Relaxed structures from a DFT study of Ag on W's site at the 1/2⟨111⟩ screw dislocation in W (Im-3m)

They can include metastable forms and reference structures, such as a clean host or a free molecule. Learned potentials proposed many of the starting structures, and made any amorphous part.

The host alone in the dipole's cell (W693), relaxed in PBEsol:
693
Lattice="27.0911 -24.573 1.3645 27.0911 24.573 -1.3645 0 0 8.1959" pbc="T T T"
W 27.739 21.22 -1.047
W 14.846 12.286 -0.56
W 38.057 12.286 -0.621
W 18.725 10.058 -0.394
W 34.188 10.056 -0.443
W 18.725 14.513 -0.393
W 34.188 14.516 -0.443
W 18.73 5.598 -0.292
W 22.596 7.825 -0.271
W 30.321 7.82 -0.297
W 26.461 10.053 -0.285
W 22.595 12.285 -0.315
W 30.324 12.285 -0.341
W 26.46 14.517 -0.284
W 22.596 16.746 -0.27
W 30.321 16.75 -0.296
W 30.312 3.35 -0.164
W 26.457 5.587 -0.201
W 26.457 18.983 -0.2
W 30.312 21.222 -0.163
W 18.73 1.13 -0.056
W 9.648 3.382 -0.082
W 22.593 3.359 -0.137
W 44.513 5.593 -0.102
W 26.447 1.117 -0.048
W 26.448 23.455 -0.046
W 40.648 3.377 0.072
W 9.663 7.834 0.073
W 18.719 -3.354 0.215
W 34.161 -3.37 0.227
W 14.889 -1.138 0.218
W 38.027 -1.144 0.23
W 40.638 7.83 0.151
W 47.11 -3.366 0.29
W 13.558 5.616 0.33
W 13.552 10.061 0.293
W 4.501 -1.111 0.377
W 43.255 -1.134 0.372
W 50.967 -1.122 0.412
W 36.765 5.599 0.416
W 36.767 10.057 0.356
W 36.767 14.515 0.356
W 14.84 -5.6 0.491
W 8.349 1.134 0.536
W 47.103 1.11 0.531
W 17.436 7.83 0.506
W 32.897 7.823 0.546
W 17.432 12.285 0.461
W 32.9 12.285 0.502
W 32.897 16.749 0.546
W 38.052 -10.062 0.614
W 38.046 -5.617 0.577
W 4.494 3.365 0.618
W 21.306 10.056 0.584
W 29.036 10.053 0.603
W 25.172 12.285 0.616
W 21.306 14.514 0.585
W 29.036 14.518 0.604
W 13.577 1.143 0.677
W 36.716 1.137 0.689
W 17.444 3.369 0.681
W 32.885 3.353 0.693
W 21.307 5.595 0.679
W 29.031 5.586 0.688
W 47.09 5.589 0.723
W 25.172 7.822 0.659
W 25.172 16.748 0.66
W 21.307 18.976 0.68
W 29.031 18.985 0.689
W 10.966 -7.831 0.756
W 41.941 -7.835 0.835
W 10.956 -3.378 0.835
W 25.167 3.355 0.782
W 43.237 3.365 0.773
W 25.167 21.217 0.783
W 21.302 1.125 0.865
W 29.02 1.113 0.852
W 8.365 5.604 0.854
W 43.219 7.826 0.923
W 7.091 -5.594 1.009
W 29.011 -3.36 1.044
W 41.956 -3.383 0.989
W 17.446 -1.116 1.026
W 25.157 -1.118 0.955
W 32.874 -1.131 0.963
W 25.147 -18.984 1.108
W 25.147 -5.588 1.109
W 45.821 -5.601 1.074
W 21.292 -3.351 1.072
W 39.346 1.143 1.14
W 12.257 3.415 1.137
W 39.348 5.603 1.138
W 12.257 7.837 1.137
W 39.348 10.059 1.138
W 32.874 -18.973 1.198
W 21.283 -16.751 1.204
W 29.009 -16.747 1.177
W 25.144 -14.517 1.192
W 21.28 -12.286 1.248
W 29.01 -12.286 1.222
W 25.144 -10.054 1.192
W 21.283 -7.821 1.204
W 29.009 -7.825 1.178
W 32.874 -5.599 1.199
W 49.684 -3.36 1.229
W 7.067 -1.117 1.246
W 32.879 -14.514 1.301
W 32.879 -10.059 1.301
W 17.422 -5.593 1.263
W 36.739 -3.383 1.285
W 45.821 -1.131 1.31
W 16.141 10.059 1.328
W 35.478 12.286 1.318
W 16.141 14.512 1.328
W 17.416 -14.516 1.351
W 17.416 -10.056 1.351
W 36.754 -7.834 1.438
W 13.556 -3.378 1.437
W 3.211 1.126 1.408
W 49.675 1.114 1.422
W 16.149 5.603 1.419
W 35.477 7.826 1.351
W 35.476 16.746 1.351
W 13.547 -12.287 1.529
W 36.758 -12.287 1.467
W 13.547 -7.831 1.515
W 35.459 3.365 1.501
W 20.017 7.828 1.501
W 23.884 10.054 1.531
W 31.611 10.053 1.462
W 20.015 12.285 1.454
W 27.749 12.285 1.519
W 23.884 14.516 1.531
W 31.611 14.518 1.462
W 20.017 16.743 1.502
W 10.935 1.141 1.594
W 41.98 1.137 1.584
W 7.069 3.37 1.591
W 45.811 3.354 1.582
W 23.882 5.591 1.617
W 31.605 5.588 1.552
W 27.747 7.82 1.56
W 27.747 16.75 1.561
W 23.883 18.98 1.619
W 31.605 18.983 1.552
W 40.643 -10.062 1.658
W 40.649 -5.618 1.696
W 16.163 1.133 1.737
W 31.592 1.11 1.743
W 20.019 3.364 1.655
W 27.739 3.351 1.684
W 27.739 21.22 1.685
W 9.673 -5.6 1.781
W 23.875 1.121 1.778
W 27.729 -23.452 1.86
W 44.527 -7.831 1.871
W 20.012 -1.111 1.896
W 27.729 -1.122 1.861
W 35.441 -1.134 1.902
W 10.956 5.617 1.943
W 41.931 5.599 1.859
W 41.928 10.058 1.919
W 23.865 -21.221 1.955
W 27.722 -18.98 2.021
W 27.722 -5.591 2.022
W 23.865 -3.352 1.956
W 31.585 -3.365 1.984
W 44.535 -3.371 2.048
W 40.669 -1.142 2.046
W 23.857 -16.751 2.078
W 31.587 -16.744 2.137
W 27.72 -14.517 2.108
W 23.856 -12.286 2.121
W 27.72 -10.055 2.108
W 23.857 -7.821 2.079
W 31.587 -7.828 2.138
W 19.999 -5.588 2.088
W 5.793 -3.355 2.058
W 16.145 -3.365 2.138
W 9.624 -1.138 2.056
W 38.058 7.83 2.124
W 38.057 12.286 2.111
W 19.993 -14.518 2.178
W 31.589 -12.286 2.185
W 19.993 -10.054 2.178
W 35.455 -5.604 2.22
W 1.929 -1.114 2.218
W 48.393 -1.127 2.232
W 38.048 3.377 2.202
W 14.85 7.833 2.201
W 14.846 12.286 2.172
W 35.463 -14.513 2.311
W 16.127 -12.286 2.322
W 35.464 -10.06 2.312
W 16.128 -7.826 2.288
W 5.783 1.13 2.329
W 52.247 1.117 2.321
W 18.725 10.058 2.338
W 34.188 10.056 2.289
W 18.725 14.513 2.338
W 34.188 14.516 2.289
W 44.537 1.116 2.394
W 14.865 3.382 2.354
W 48.383 3.351 2.438
W 18.73 5.598 2.44
W 34.183 5.592 2.377
W 30.321 7.82 2.435
W 26.461 10.053 2.447
W 22.595 12.285 2.417
W 30.324 12.285 2.391
W 26.46 14.517 2.448
W 30.321 16.75 2.436
W 39.348 -12.287 2.502
W 12.256 -10.059 2.502
W 39.347 -7.838 2.502
W 12.257 -5.604 2.502
W 39.348 -3.416 2.502
W 12.258 -1.144 2.499
W 26.457 5.587 2.531
W 22.596 7.825 2.461
W 22.596 16.746 2.462
W 26.457 18.983 2.532
W 34.159 1.115 2.613
W 22.593 3.359 2.595
W 30.312 3.35 2.568
W 44.513 5.593 2.63
W 30.312 21.222 2.569
W 18.73 1.13 2.676
W 26.447 1.117 2.684
W 9.648 3.382 2.65
W 26.448 23.455 2.686
W 43.24 -5.604 2.786
W 22.584 -1.114 2.787
W 30.302 -1.126 2.774
W 40.648 3.377 2.804
W 9.663 7.834 2.805
W 26.438 -21.217 2.856
W 8.367 -3.366 2.867
W 18.719 -3.354 2.947
W 26.438 -3.355 2.858
W 40.638 7.83 2.883
W 22.573 -18.986 2.95
W 30.297 -18.977 2.959
W 26.432 -16.749 2.98
W 22.569 -14.518 3.036
W 26.432 -12.285 3.023
W 22.568 -10.053 3.036
W 26.433 -7.823 2.98
W 22.573 -5.587 2.951
W 30.297 -5.596 2.96
W 34.161 -3.37 2.959
W 47.11 -3.366 3.022
W 14.889 -1.138 2.95
W 38.027 -1.144 2.962
W 13.552 10.061 3.025
W 18.707 -16.75 3.093
W 34.168 -16.743 3.133
W 30.298 -14.515 3.055
W 18.704 -12.286 3.137
W 30.298 -10.057 3.055
W 18.707 -7.823 3.093
W 34.168 -7.831 3.134
W 4.501 -1.111 3.109
W 43.255 -1.134 3.104
W 50.967 -1.122 3.144
W 13.558 5.616 3.062
W 36.765 5.599 3.148
W 36.767 10.057 3.088
W 36.767 14.515 3.088
W 34.172 -12.286 3.179
W 14.84 -5.6 3.223
W 17.436 7.83 3.238
W 17.432 12.285 3.192
W 32.9 12.285 3.234
W 38.052 -14.512 3.346
W 14.837 -10.058 3.283
W 38.052 -10.062 3.346
W 38.046 -5.617 3.309
W 8.349 1.134 3.268
W 47.103 1.11 3.263
W 4.494 3.365 3.35
W 32.897 7.823 3.278
W 21.306 10.056 3.316
W 29.036 10.053 3.335
W 25.172 12.285 3.348
W 21.306 14.514 3.317
W 29.036 14.518 3.336
W 32.897 16.749 3.278
W 13.577 1.143 3.409
W 36.716 1.137 3.421
W 17.444 3.369 3.413
W 32.885 3.353 3.425
W 21.307 5.595 3.411
W 29.031 5.586 3.42
W 25.172 7.822 3.391
W 25.172 16.748 3.392
W 21.307 18.976 3.412
W 29.031 18.985 3.421
W 10.966 -7.831 3.488
W 25.167 3.355 3.514
W 43.237 3.365 3.505
W 47.09 5.589 3.455
W 25.167 21.217 3.515
W 41.941 -7.835 3.567
W 10.956 -3.378 3.567
W 21.302 1.125 3.597
W 29.02 1.113 3.584
W 8.365 5.604 3.586
W 7.091 -5.594 3.741
W 41.956 -3.383 3.721
W 25.157 -1.118 3.687
W 32.874 -1.131 3.695
W 43.219 7.826 3.655
W 29.011 -21.213 3.775
W 25.147 -18.984 3.84
W 25.147 -5.588 3.841
W 45.821 -5.601 3.806
W 21.292 -3.351 3.804
W 29.011 -3.36 3.776
W 17.446 -1.116 3.758
W 32.874 -18.973 3.93
W 21.283 -16.751 3.936
W 29.009 -16.747 3.909
W 25.144 -14.517 3.924
W 25.144 -10.054 3.924
W 21.283 -7.821 3.936
W 29.009 -7.825 3.91
W 32.874 -5.599 3.931
W 39.346 1.143 3.872
W 12.257 3.415 3.869
W 39.348 5.603 3.87
W 12.257 7.837 3.869
W 39.348 10.059 3.87
W 32.879 -14.514 4.033
W 21.28 -12.286 3.98
W 29.01 -12.286 3.954
W 32.879 -10.059 4.033
W 17.422 -5.593 3.995
W 36.739 -3.383 4.017
W 49.684 -3.36 3.961
W 7.067 -1.117 3.978
W 45.821 -1.131 4.042
W 35.478 12.286 4.05
W 17.416 -14.516 4.083
W 17.416 -10.056 4.083
W 3.211 1.126 4.14
W 35.477 7.826 4.083
W 16.141 10.059 4.06
W 16.141 14.512 4.06
W 35.476 16.746 4.083
W 36.758 -12.287 4.199
W 13.547 -7.831 4.247
W 36.754 -7.834 4.17
W 13.556 -3.378 4.169
W 49.675 1.114 4.154
W 35.459 3.365 4.233
W 16.149 5.603 4.151
W 20.017 7.828 4.233
W 31.611 10.053 4.193
W 20.015 12.285 4.186
W 31.611 14.518 4.194
W 20.017 16.743 4.234
W 13.547 -12.287 4.261
W 10.935 1.141 4.326
W 41.98 1.137 4.316
W 7.069 3.37 4.323
W 45.811 3.354 4.314
W 23.882 5.591 4.349
W 31.605 5.588 4.284
W 27.747 7.82 4.292
W 23.884 10.054 4.263
W 27.749 12.285 4.251
W 23.884 14.516 4.263
W 27.747 16.75 4.293
W 31.605 18.983 4.284
W 40.643 -10.062 4.39
W 40.649 -5.618 4.428
W 20.019 3.364 4.387
W 27.739 3.351 4.416
W 23.883 18.98 4.351
W 27.739 21.22 4.417
W 9.673 -5.6 4.513
W 16.163 1.133 4.469
W 23.875 1.121 4.51
W 31.592 1.11 4.475
W 27.729 -23.452 4.592
W 44.527 -7.831 4.603
W 20.012 -1.111 4.628
W 27.729 -1.122 4.593
W 35.441 -1.134 4.634
W 41.931 5.599 4.591
W 23.865 -21.221 4.687
W 23.865 -3.352 4.688
W 31.585 -3.365 4.716
W 10.956 5.617 4.675
W 41.928 10.058 4.651
W 27.722 -18.98 4.753
W 23.857 -16.751 4.81
W 27.72 -14.517 4.84
W 27.72 -10.055 4.84
W 23.857 -7.821 4.811
W 19.999 -5.588 4.82
W 27.722 -5.591 4.754
W 5.793 -3.355 4.79
W 44.535 -3.371 4.78
W 9.624 -1.138 4.788
W 40.669 -1.142 4.778
W 38.057 12.286 4.843
W 31.587 -16.744 4.869
W 19.993 -14.518 4.91
W 23.856 -12.286 4.853
W 31.589 -12.286 4.917
W 19.993 -10.054 4.91
W 31.587 -7.828 4.87
W 16.145 -3.365 4.87
W 38.048 3.377 4.934
W 14.85 7.833 4.933
W 38.058 7.83 4.856
W 14.846 12.286 4.904
W 35.463 -14.513 5.043
W 35.464 -10.06 5.044
W 16.128 -7.827 5.02
W 35.455 -5.604 4.952
W 1.929 -1.114 4.95
W 48.393 -1.127 4.964
W 34.188 10.056 5.021
W 34.188 14.516 5.021
W 16.127 -12.286 5.054
W 5.783 1.13 5.061
W 44.537 1.116 5.126
W 52.247 1.117 5.053
W 14.865 3.382 5.086
W 34.183 5.592 5.109
W 18.725 10.058 5.07
W 22.595 12.285 5.149
W 30.324 12.285 5.123
W 18.725 14.513 5.07
W 39.348 -12.287 5.234
W 12.256 -10.059 5.234
W 39.347 -7.838 5.234
W 12.257 -5.604 5.234
W 39.348 -3.416 5.234
W 12.258 -1.144 5.231
W 48.383 3.351 5.17
W 18.73 5.598 5.172
W 22.596 7.825 5.193
W 30.321 7.82 5.167
W 26.461 10.053 5.179
W 26.46 14.517 5.18
W 22.596 16.746 5.194
W 30.321 16.75 5.168
W 34.159 1.115 5.345
W 22.593 3.359 5.327
W 30.312 3.35 5.3
W 26.457 5.587 5.263
W 26.457 18.983 5.264
W 30.312 21.222 5.301
W 18.73 1.13 5.408
W 26.447 1.117 5.416
W 9.648 3.382 5.382
W 44.513 5.593 5.362
W 26.448 23.455 5.418
W 43.24 -5.604 5.518
W 22.584 -1.114 5.519
W 30.302 -1.126 5.506
W 40.648 3.377 5.536
W 9.663 7.834 5.537
W 26.438 -21.217 5.588
W 8.367 -3.366 5.599
W 26.438 -3.355 5.59
W 40.638 7.83 5.615
W 22.573 -18.986 5.682
W 30.297 -18.977 5.691
W 26.432 -16.749 5.712
W 26.433 -7.823 5.712
W 22.573 -5.587 5.683
W 30.297 -5.596 5.692
W 18.719 -3.354 5.679
W 34.161 -3.37 5.691
W 14.889 -1.138 5.682
W 38.027 -1.144 5.694
W 18.707 -16.75 5.825
W 22.569 -14.518 5.768
W 30.298 -14.515 5.787
W 26.432 -12.285 5.755
W 22.568 -10.053 5.768
W 30.298 -10.057 5.787
W 18.707 -7.823 5.825
W 47.11 -3.366 5.754
W 4.501 -1.111 5.841
W 43.255 -1.134 5.836
W 13.558 5.616 5.794
W 13.552 10.061 5.757
W 36.767 10.057 5.82
W 36.767 14.515 5.82
W 34.168 -16.743 5.865
W 18.704 -12.286 5.869
W 34.172 -12.286 5.911
W 34.168 -7.831 5.866
W 50.967 -1.122 5.876
W 36.765 5.599 5.88
W 17.432 12.285 5.924
W 14.837 -10.058 6.015
W 14.84 -5.6 5.955
W 38.046 -5.617 6.041
W 8.349 1.134 6
W 47.103 1.11 5.995
W 17.436 7.83 5.97
W 32.897 7.823 6.01
W 21.306 10.056 6.048
W 32.9 12.285 5.966
W 21.306 14.514 6.049
W 32.897 16.749 6.01
W 38.052 -14.512 6.078
W 38.052 -10.062 6.078
W 13.577 1.143 6.141
W 4.494 3.365 6.082
W 17.444 3.369 6.144
W 21.307 5.595 6.143
W 25.172 7.822 6.123
W 29.036 10.053 6.067
W 25.172 12.285 6.08
W 29.036 14.518 6.068
W 25.172 16.748 6.124
W 21.307 18.976 6.144
W 10.966 -7.831 6.22
W 36.716 1.137 6.153
W 25.167 3.355 6.246
W 32.885 3.353 6.157
W 43.237 3.365 6.237
W 29.031 5.586 6.152
W 47.09 5.589 6.187
W 29.031 18.985 6.153
W 25.167 21.217 6.247
W 41.941 -7.835 6.299
W 10.956 -3.378 6.299
W 21.302 1.125 6.329
W 29.02 1.113 6.316
W 8.365 5.604 6.318
W 25.157 -1.118 6.419
W 32.874 -1.131 6.427
W 43.219 7.826 6.388
W 29.011 -21.213 6.507
W 7.091 -5.594 6.473
W 45.821 -5.601 6.538
W 21.292 -3.351 6.536
W 29.011 -3.36 6.508
W 41.956 -3.383 6.453
W 17.446 -1.116 6.49
W 25.147 -18.984 6.572
W 29.009 -16.747 6.641
W 29.009 -7.825 6.642
W 25.147 -5.588 6.573
W 39.346 1.143 6.604
W 12.257 3.415 6.601
W 39.348 5.603 6.602
W 12.257 7.837 6.601
W 39.348 10.059 6.602
W 32.874 -18.973 6.662
W 21.283 -16.751 6.668
W 25.144 -14.517 6.656
W 21.28 -12.286 6.712
W 29.01 -12.286 6.686
W 25.144 -10.054 6.656
W 21.283 -7.821 6.668
W 17.422 -5.593 6.727
W 32.874 -5.599 6.663
W 36.739 -3.383 6.749
W 49.684 -3.36 6.693
W 7.067 -1.117 6.71
W 17.416 -14.516 6.815
W 32.879 -14.514 6.765
W 17.416 -10.056 6.815
W 32.879 -10.059 6.765
W 45.821 -1.131 6.774
W 35.477 7.826 6.815
W 16.141 10.059 6.792
W 35.478 12.286 6.782
W 16.141 14.512 6.792
W 35.476 16.746 6.815
W 36.758 -12.287 6.931
W 36.754 -7.834 6.902
W 13.556 -3.378 6.901
W 3.211 1.126 6.872
W 49.675 1.114 6.886
W 16.149 5.603 6.883
W 31.611 10.053 6.926
W 20.015 12.285 6.918
W 31.611 14.518 6.926
W 13.547 -12.287 6.993
W 13.547 -7.831 6.979
W 41.98 1.137 7.048
W 35.459 3.365 6.965
W 45.811 3.354 7.046
W 31.605 5.588 7.016
W 20.017 7.828 6.965
W 27.747 7.82 7.024
W 23.884 10.054 6.995
W 27.749 12.285 6.983
W 23.884 14.516 6.995
W 20.017 16.743 6.966
W 27.747 16.75 7.025
W 31.605 18.983 7.016
W 40.643 -10.062 7.122
W 10.935 1.141 7.058
W 7.069 3.37 7.055
W 20.019 3.364 7.119
W 27.739 3.351 7.148
W 23.882 5.591 7.081
W 23.883 18.98 7.083
W 9.673 -5.6 7.245
W 40.649 -5.618 7.16
W 16.163 1.133 7.201
W 23.875 1.121 7.242
W 31.592 1.11 7.207
W 27.729 -23.452 7.324
W 44.527 -7.831 7.335
W 27.729 -1.122 7.325
W 41.931 5.599 7.323
W 23.865 -21.221 7.419
W 23.865 -3.352 7.42
W 31.585 -3.365 7.448
W 20.012 -1.111 7.36
W 35.441 -1.134 7.366
W 10.956 5.617 7.407
W 41.928 10.058 7.383
W 27.722 -18.98 7.485
W 23.857 -16.751 7.542
W 23.857 -7.821 7.543
W 27.722 -5.591 7.486
W 5.793 -3.355 7.522
W 44.535 -3.371 7.512
W 9.624 -1.138 7.52
W 40.669 -1.142 7.51
W 31.587 -16.744 7.601
W 19.993 -14.518 7.642
W 27.72 -14.517 7.572
W 23.856 -12.286 7.585
W 31.589 -12.286 7.649
W 19.993 -10.054 7.642
W 27.72 -10.055 7.572
W 31.587 -7.828 7.602
W 19.999 -5.588 7.552
W 16.145 -3.365 7.602
W 38.058 7.83 7.588
W 35.455 -5.604 7.684
W 1.929 -1.114 7.682
W 48.393 -1.127 7.696
W 38.048 3.377 7.666
W 14.85 7.833 7.665
W 35.463 -14.513 7.775
W 16.127 -12.286 7.786
W 35.464 -10.06 7.776
W 16.128 -7.827 7.752
W 5.783 1.13 7.793
W 52.247 1.117 7.785
W 14.865 3.382 7.818
W 34.183 5.592 7.841
W 44.537 1.116 7.858
W 48.383 3.351 7.902
W 39.348 -12.287 7.966
W 12.256 -10.059 7.966
W 39.347 -7.838 7.966
W 12.257 -5.604 7.965
W 39.348 -3.416 7.966
W 12.258 -1.144 7.963
W 34.159 1.115 8.077
W 43.24 -5.604 8.25
W 30.302 -1.126 8.238
W 26.438 -21.217 8.32
W 8.367 -3.366 8.331
W 26.438 -3.355 8.322
W 22.584 -1.114 8.251
W 22.573 -18.986 8.414
W 30.297 -18.977 8.423
W 26.432 -16.749 8.444
W 26.433 -7.823 8.444
W 22.573 -5.587 8.415
W 30.297 -5.596 8.424
W 22.569 -14.518 8.5
W 30.298 -14.515 8.519
W 26.432 -12.285 8.487
W 22.568 -10.053 8.5
W 30.298 -10.057 8.519
W 18.707 -16.75 8.557
W 34.168 -16.743 8.597
W 18.704 -12.286 8.601
W 34.172 -12.286 8.643
W 18.707 -7.823 8.557
W 34.168 -7.831 8.598
W 14.837 -10.058 8.747
W 38.052 -14.512 8.81
W 29.011 -21.213 9.239
